Relaxed point defects in LuTi5AuPt5Ge6 (Cm)

Each is one defect in a periodic cell, named by the atoms that it adds and removes. Nearby atoms may have rearranged, and its site needn't be the most stable one. Unless it was free, the lattice is the bulk crystal's, which may come from another functional.

One interstitial He atom (Au3Ge18HeLu3Pt15Ti15), relaxed in r2SCAN with the lattice free:
55
Lattice="1.2305 6.3811 6.9588 1.2254 -6.3839 6.9623 7.3986 0.0086 -20.8873" pbc="T T T"
Au 7.398 0.006 -18.16
Ge 7.359 0.007 -15.596
He 7.445 -4.337 -13.068
Ge 6.182 -2.153 -12.18
Ge 6.195 2.187 -12.193
Pt 8.631 -2.12 -11.309
Pt 8.629 2.135 -11.324
Au 4.928 0.007 -11.198
Ti 7.38 -4.21 -10.405
Ti 7.424 0.007 -10.431
Ti 7.38 4.224 -10.428
Ge 8.642 2.108 -8.769
Ge 8.641 -2.089 -8.734
Ge 4.892 0.004 -8.633
Pt 7.439 -4.139 -7.867
Pt 7.287 0.002 -7.886
Pt 7.441 4.156 -7.878
Ti 6.156 -2.123 -6.972
Lu 9.85 0.005 -6.969
Ti 6.146 2.133 -6.979
Ge 3.73 -2.181 -5.228
Ge 7.305 -0.03 -5.223
Ge 3.731 2.185 -5.226
Pt 6.153 -2.133 -4.341
Pt 6.161 2.128 -4.346
Au 2.462 0.003 -4.237
Ti 4.914 -4.218 -3.45
Ti 4.953 0.001 -3.463
Ti 4.915 4.221 -3.46
Ge 6.174 -2.096 -1.767
Ge 6.175 2.101 -1.772
Ge 2.429 0.005 -1.67
Pt 4.971 -4.143 -0.902
Pt 4.825 0.003 -0.918
Pt 4.977 4.15 -0.91
Ti 3.691 -2.122 -0.01
Lu 7.381 0.006 -0.005
Ti 3.698 2.13 -0.012
Ge 1.263 -2.18 1.732
Ge 4.866 0.002 1.73
Ge 1.307 2.188 1.742
Pt 3.694 -2.124 2.615
Pt 3.708 2.129 2.62
Ti 2.448 -4.215 3.499
Ti 2.493 0.003 3.495
Ti 2.453 4.221 3.503
Ge 3.712 -2.097 5.191
Ge 3.714 2.101 5.193
Pt 2.514 -4.144 6.05
Pt 2.361 0.003 6.039
Pt 2.511 4.15 6.051
Ti 1.234 -2.113 6.944
Ti 1.229 2.129 6.944
Lu 4.915 0.001 6.96
Ge 2.398 -0.001 8.688
